Relaxed structures: P-3m1 Sc2C(0001) on Pm-3n Mo3Si(111)

4 cells of Sc2C(0001) on 1 of Mo3Si(111), with [1-210] along [10-1]; the film is strained by +4.0% and +4.0% in the plane and −1.1% along its normal. The learned potential PET-MAD placed the film on the substrate, for up to three pairs of terminations. DFT then relaxed up to 6 Å on each side of the interface, with the rest of the substrate held and the rest of the film rigid, and the same atoms of each slab alone.

The interface (12 C, 27 Mo, 24 Sc and 9 Si atoms), relaxed in r2SCAN+rVV10:
72
Lattice="6.9077 0 0 -3.4538 5.9822 0 0 0 40.32" pbc="T T F"
Mo 4.062 0.453 7.001
Mo 1.827 2.23 7.001
Mo 4.481 3.285 7.002
Si 0.001 3.985 7.539
Mo 1.728 0.102 8.202
Mo 5.956 1.443 8.203
Mo 2.683 4.436 8.204
Si 3.456 1.995 9.044
Mo 0.835 2.492 9.616
Mo -1.711 4.013 9.618
Mo 0.878 5.458 9.614
Si 0.002 0.001 10.306
Mo 2.586 0.483 11.029
Mo 5.198 1.996 11.029
Mo 2.58 3.501 11.029
Si 0.002 3.99 11.74
Mo 5.181 0 12.433
Mo 0.864 1.496 12.433
Mo -2.59 4.487 12.433
Si 3.454 1.994 13.138
Mo -0.864 2.496 13.842
Mo 1.728 3.989 13.844
Mo -0.86 5.484 13.842
Si 0.002 0 14.574
Mo 4.303 0.526 15.236
Mo 1.76 1.993 15.237
Mo 4.301 3.465 15.237
Si 0.002 3.988 15.906
Mo -0.848 1.536 16.656
Mo 2.552 4.477 16.657
Mo -1.696 5.952 16.657
Si 3.456 1.994 17.457
Mo 0.905 2.581 17.964
Mo -1.667 3.909 17.962
Mo 0.765 5.473 17.965
Si 0.002 0 18.516
Sc 1.771 0.911 20.398
Sc 5.232 1.072 20.397
Sc 3.363 3.989 20.395
Sc 0 3.985 20.522
C 3.472 0.014 21.645
C 1.735 2.963 21.639
C 5.157 2.993 21.644
C -3.452 5.979 21.696
Sc 0.015 1.966 22.833
Sc 3.454 1.991 22.818
Sc -1.755 4.981 22.835
Sc 1.743 5.006 22.833
Sc -1.724 2.987 25.854
Sc 1.73 2.987 25.854
Sc -3.451 5.978 25.854
Sc 0.003 5.978 25.854
C 0.003 1.99 27.059
C 3.457 1.99 27.059
C -1.724 4.981 27.059
C 1.73 4.981 27.059
Sc 1.729 0.993 28.263
Sc 5.183 0.993 28.263
Sc 0.002 3.984 28.263
Sc 3.456 3.984 28.263
Sc 0.013 0.002 31.284
Sc 3.467 0.002 31.284
Sc -1.714 2.993 31.284
Sc 1.74 2.993 31.284
C 0.012 1.993 32.532
C 3.466 1.993 32.532
C -1.715 4.984 32.532
C 1.739 4.984 32.532
Sc 1.74 0.997 33.635
Sc 5.194 0.997 33.635
Sc 0.013 3.988 33.635
Sc 3.467 3.988 33.635

The strained slab of P-3m1 Sc2C(0001) alone (12 C and 24 Sc atoms), relaxed in r2SCAN+rVV10:
36
Lattice="6.9077 0 0 -3.4538 5.9822 0 0 0 26.88" pbc="T T F"
Sc 1.732 0.996 6.919
Sc 5.186 0.996 6.919
Sc 0.005 3.987 6.919
Sc 3.459 3.987 6.919
C 0.004 0 7.937
C 3.458 0 7.936
C -1.723 2.992 7.936
C 1.731 2.992 7.937
Sc 0.004 1.994 9.266
Sc 3.458 1.994 9.265
Sc -1.723 4.985 9.266
Sc 1.731 4.985 9.266
Sc 1.726 2.99 12.213
Sc 5.18 2.99 12.213
Sc -0.001 5.981 12.213
Sc 3.453 5.981 12.213
C 0 1.994 13.418
C 3.454 1.994 13.418
C -1.727 4.985 13.418
C 1.727 4.985 13.418
Sc 1.726 0.997 14.622
Sc 5.18 0.997 14.622
Sc -0.001 3.988 14.622
Sc 3.453 3.988 14.622
Sc 0.01 0.005 17.643
Sc 3.464 0.005 17.643
Sc -1.717 2.997 17.643
Sc 1.737 2.997 17.643
C 0.009 1.997 18.891
C 3.463 1.997 18.891
C -1.718 4.988 18.891
C 1.736 4.988 18.891
Sc 1.737 1 19.993
Sc 5.191 1 19.993
Sc 0.01 3.991 19.993
Sc 3.464 3.991 19.993

The interface (12 C, 27 Mo, 24 Sc and 9 Si atoms), relaxed in r2SCAN+rVV10:
72
Lattice="6.9077 0 0 -3.4538 5.9822 0 0 0 40.32" pbc="T T F"
Si 3.453 5.977 6.792
Mo 4.218 0.443 7.42
Mo 1.747 2.107 7.425
Mo 4.412 3.428 7.42
Si 0 3.987 8.077
Mo 1.75 0.071 8.69
Mo 5.972 1.476 8.689
Mo 2.645 4.432 8.694
Si 3.458 1.994 9.458
Mo 0.853 2.493 10.133
Mo -1.719 3.996 10.136
Mo 0.869 5.473 10.134
Si 0.002 0.001 10.816
Mo 2.591 0.489 11.527
Mo 5.19 1.998 11.527
Mo 2.582 3.493 11.528
Si 0 3.988 12.234
Mo 5.181 0 12.939
Mo 0.864 1.496 12.939
Mo -2.59 4.487 12.939
Si 3.453 1.995 13.625
Mo -0.869 2.484 14.333
Mo 1.737 3.99 14.332
Mo -0.872 5.493 14.333
Si -0.001 0.001 15.09
Mo 4.318 0.517 15.762
Mo 1.745 1.981 15.761
Mo 4.298 3.483 15.759
Si -0.001 3.988 16.337
Mo -0.812 1.492 17.211
Mo 2.565 4.532 17.21
Mo -1.755 5.936 17.211
Si 3.451 1.995 17.97
Mo 0.994 2.662 18.328
Mo -1.652 3.79 18.332
Mo 0.655 5.52 18.333
Sc 1.781 0.851 20.371
Sc 5.287 1.134 20.374
Sc 3.29 4.031 20.373
Sc 0 3.999 20.652
C 3.494 0.041 21.644
C 1.731 2.952 21.648
C 5.133 3.024 21.643
C -0.002 0.011 21.659
Sc 0.027 1.951 22.837
Sc 3.452 2.006 22.806
Sc -1.791 5 22.835
Sc 1.759 5.049 22.837
Sc -0.001 0.011 25.814
Sc 3.452 0.011 25.814
Sc -1.728 3.002 25.814
Sc 1.726 3.002 25.814
C -0.001 2.005 27.019
C 3.453 2.005 27.019
C -1.728 4.996 27.019
C 1.726 4.996 27.019
Sc 1.725 1.008 28.223
Sc 5.179 1.008 28.223
Sc -0.002 3.999 28.223
Sc 3.452 3.999 28.223
Sc 0.009 0.017 31.244
Sc 3.463 0.017 31.244
Sc -1.718 3.008 31.244
Sc 1.736 3.008 31.244
C 0.008 2.008 32.492
C 3.462 2.008 32.492
C -1.719 4.999 32.492
C 1.735 4.999 32.492
Sc 1.736 1.012 33.594
Sc 5.19 1.012 33.594
Sc 0.009 4.003 33.594
Sc 3.463 4.003 33.594
